Relaxed crystal structures

Na3Cu2SiP3 (Pmmn), relaxed in r2SCAN+rVV10:
{"group": "Pmmn", "origin": 2, "cell": {"a": 11.775, "b": 3.928, "c": 6.718}, "sites": [["Si", "2b", 0.25, 0.75, -0.0229], ["Cu", "4f", 0.4306, 0.25, -0.0063], ["P", "2a", 0.25, 0.25, 0.1804], ["P", "4f", 0.5908, 0.25, 0.2123], ["Na", "2a", 0.25, 0.25, 0.6246], ["Na", "4f", 0.5799, 0.25, 0.6564]]}

Na3Cu2SiP3 (C2/m), relaxed in r2SCAN+rVV10:
{"group": "C2/m", "cell": {"a": 5.47, "b": 16.733, "c": 6.743, "beta": 89.2}, "sites": [["Si", "4g", 0, 0.0903, 0], ["Cu", "4g", 0, 0.2606, 0], ["Cu", "4g", 0, 0.4203, 0], ["P", "4i", 0.2172, 0, 0.1925], ["P", "8j", 0.763, 0.1633, 0.2079], ["Na", "4i", 0.2635, 0, 0.6414], ["Na", "8j", 0.7455, 0.1695, 0.6492]]}

Na2CuBP2 (Ibam), relaxed in r2SCAN+rVV10:
{"group": "Ibam", "cell": {"a": 5.237, "b": 13.067, "c": 5.43}, "sites": [["B", "4a", 0, 0, 0.25], ["Cu", "4b", 0.5, 0, 0.25], ["Na", "8j", 0.2125, 0.3228, 0], ["P", "8j", 0.1937, 0.0908, 0]]}

Na2CuAlP2 (P-4m2), relaxed in r2SCAN+rVV10:
{"group": "P-4m2", "cell": {"a": 3.909, "c": 6.899}, "sites": [["Al", "1a", 0, 0, 0], ["Cu", "1b", 0.5, 0.5, 0], ["P", "2g", 0, 0.5, 0.2095], ["Na", "2g", 0, 0.5, 0.6416]]}

Na2CuGaP2 (Ibam), relaxed in r2SCAN+rVV10:
{"group": "Ibam", "cell": {"a": 5.457, "b": 13.591, "c": 5.785}, "sites": [["Ga", "4a", 0, 0, 0.25], ["Cu", "4b", 0.5, 0, 0.25], ["Na", "8j", 0.2366, 0.323, 0], ["P", "8j", 0.2421, 0.1048, 0]]}
